Relaxed crystal structures

BaFeO3 (R-3m), relaxed in r2SCAN:
{"group": "R-3m", "cell": {"a": 5.692, "c": 27.82}, "sites": [["Ba", "6c", 0, 0, 0.287], ["Ba", "6c", 0, 0, 0.1274], ["Fe", "3a", 0, 0, 0], ["Fe", "3b", 0, 0, 0.5], ["Fe", "6c", 0, 0, 0.4071], ["O", "18h", 0.1471, 0.8529, 0.4589], ["O", "18h", 0.1633, 0.8367, 0.6256]]}

BaFeO3 (P63mc), relaxed in r2SCAN:
{"group": "P6_3mc", "cell": {"a": 5.662, "c": 9.319}, "sites": [["Ba", "2a", 0, 0, 0.015], ["Ba", "2b", "1/3", "2/3", 0.2604], ["Fe", "2b", "1/3", "2/3", 0.6256], ["Fe", "2b", "1/3", "2/3", 0.9035], ["O", "6c", 0.4958, 0.5042, 0.5083], ["O", "6c", 0.1856, 0.8144, 0.7476]]}

Mn5Fe2S8 (I-4m2), relaxed in r2SCAN:
{"group": "I-4m2", "cell": {"a": 7.72, "c": 10.641}, "sites": [["Mn", "2b", 0, 0, 0.5], ["Mn", "8h", 0.2588, 0.7588, 0.25], ["Fe", "4f", 0, 0.5, -0.0067], ["S", "8i", 0.2548, 0, 0.1155], ["S", "8i", 0.2577, 0, 0.6253]]}

Mn5Fe2S8 (P-42m), relaxed in r2SCAN:
{"group": "P-42m", "cell": {"a": 5.483, "c": 10.603}, "sites": [["Fe", "1a", 0, 0, 0], ["Fe", "1c", 0, 0, 0.5], ["Mn", "1b", 0.5, 0.5, 0.5], ["Mn", "4m", 0, 0.5, 0.2359], ["S", "4n", 0.2456, 0.2456, 0.115], ["S", "4n", 0.241, 0.241, 0.6231]]}

Mn3FeS4 (I-42m), relaxed in r2SCAN:
{"group": "I-42m", "cell": {"a": 5.45, "c": 11.15}, "sites": [["Fe", "2a", 0, 0, 0], ["Mn", "2b", 0, 0, 0.5], ["Mn", "4d", 0, 0.5, 0.25], ["S", "8i", 0.2448, 0.2448, 0.1229]]}

Mn5Fe2S8 (Pm), relaxed in r2SCAN:
{"group": "Pm", "cell": {"a": 6.614, "b": 7.737, "c": 6.307, "beta": 90.29}, "sites": [["Fe", "1a", 0, 0, 0], ["Fe", "1b", 0.3433, 0.5, 0.5111], ["Mn", "2c", 0.5162, 0.2566, -0.0043], ["Mn", "1a", 0.3464, 0, 0.5024], ["Mn", "2c", 0.8571, 0.2601, 0.5158], ["S", "1a", 0.0059, 0, 0.3643], ["S", "1b", 0.0305, 0.5, 0.3807], ["S", "2c", 0.5111, 0.2598, 0.3824], ["S", "1a", 0.3299, 0, 0.8846], ["S", "1b", 0.3474, 0.5, 0.8631], ["S", "2c", 0.8531, 0.242, 0.887]]}
